Relaxed crystal structures

RbReCl4 (Cmcm), relaxed in r2SCAN+rVV10:
{"group": "Cmcm", "cell": {"a": 10.387, "b": 14.884, "c": 11.989}, "sites": [["Rb", "4c", 0, 0.2454, 0.25], ["Rb", "8e", 0.2467, 0, 0], ["Re", "4c", 0, 0.8518, 0.25], ["Re", "8f", 0, 0.29, 0.6487], ["Cl", "4c", 0, 0.0266, 0.25], ["Cl", "4c", 0, 0.5696, 0.25], ["Cl", "8f", 0, 0.1485, 0.5476], ["Cl", "8f", 0, 0.3764, 0.0382], ["Cl", "8g", 0.2195, 0.8822, 0.25], ["Cl", "16h", 0.2184, 0.3051, 0.6199]]}

Rb2PbCl6 (Fm-3m), relaxed in r2SCAN:
{"group": "Fm-3m", "cell": {"a": 10.293}, "sites": [["Rb", "8c", 0.25, 0.25, 0.25], ["Pb", "4a", 0, 0, 0], ["Cl", "24e", 0.2467, 0, 0]]}

RbGeCl3 (R3m), relaxed in r2SCAN+rVV10:
{"group": "R3m", "cell": {"a": 7.426, "c": 9.258}, "sites": [["Rb", "3a", 0, 0, 0], ["Ge", "3a", 0, 0, 0.4898], ["Cl", "9b", 0.157, 0.314, 0.3506]]}

RbYCl3 (P63/mmc), relaxed in r2SCAN+rVV10:
{"group": "P6_3/mmc", "cell": {"a": 7.375, "c": 6.17}, "sites": [["Rb", "2c", "1/3", "2/3", 0.25], ["Y", "2a", 0, 0, 0], ["Cl", "6h", 0.825, 0.65, 0.25]]}

RbAuCl3 (C2/m), relaxed in r2SCAN+rVV10:
{"group": "C2/m", "cell": {"a": 12.292, "b": 6.972, "c": 7.66, "beta": 121.06}, "sites": [["Rb", "4i", 0.2389, 0, 0.7386], ["Au", "2a", 0, 0, 0], ["Au", "2d", 0, 0.5, 0.5], ["Cl", "4i", 0.2183, 0, 0.154], ["Cl", "8j", 0.0279, 0.2636, 0.3092]]}
